Relaxed structures from a DFT study of the aqueous cleavage of the Ge-Si bond of GeH2(SiH3)-SiH3 (a cluster model of SiGe) by HF2⁻; 3 further explicit waters

They can include metastable forms and fragments. Learned potentials proposed many of the starting structures.

The reactants' complex (2 F, 1 Ge, 15 H, 3 O and 2 Si atoms, charge -1, singlet), relaxed in B3LYP-D4 in a continuum of water:
23
pbc="F F F"
Si 1.058 -2.726 -0.405
Ge 0.083 -1.324 1.267
Si 1.733 0.069 2.291
F -2.883 1.942 0.208
F -3.323 0.263 -1.279
O 0.945 1.167 -1.595
O -1.071 -0.483 -2.639
O -0.331 2.599 0.357
H 1.807 -1.914 -1.399
H 0.025 -3.522 -1.118
H 2.013 -3.668 0.238
H -0.555 -2.22 2.355
H -1.042 -0.465 0.661
H 1.118 1.025 3.248
H 2.708 -0.775 3.032
H 2.475 0.838 1.259
H -3.111 1.081 -0.549
H 0.514 1.687 -0.869
H 1.643 0.657 -1.158
H -0.353 0.072 -2.26
H -1.874 -0.227 -2.138
H -1.296 2.374 0.31
H -0.285 3.55 0.181

The products' complex (2 F, 1 Ge, 15 H, 3 O and 2 Si atoms, charge -1, singlet), relaxed in B3LYP-D4 in a continuum of water:
23
pbc="F F F"
Si 0.746 -1.416 -0.248
Ge -0.018 0.688 -1.073
Si -3.435 -1.71 -0.764
F -1.644 0.693 0.084
F 1.68 0.736 -2.189
O 2.256 1.463 2.154
O -0.501 0.848 2.468
O 3.492 1.463 -0.408
H 0.798 -2.387 -1.374
H 2.119 -1.279 0.301
H -0.132 -1.974 0.811
H 0.398 2.03 -0.456
H -0.875 0.755 -2.346
H -2.145 -1.841 -1.481
H -4.116 -0.451 -1.146
H -4.304 -2.851 -1.159
H -3.225 -1.77 0.701
H 1.302 1.235 2.132
H 2.575 1.437 1.226
H -0.563 -0.027 2.878
H -1.006 0.769 1.621
H 3.743 2.377 -0.607
H 2.854 1.212 -1.124
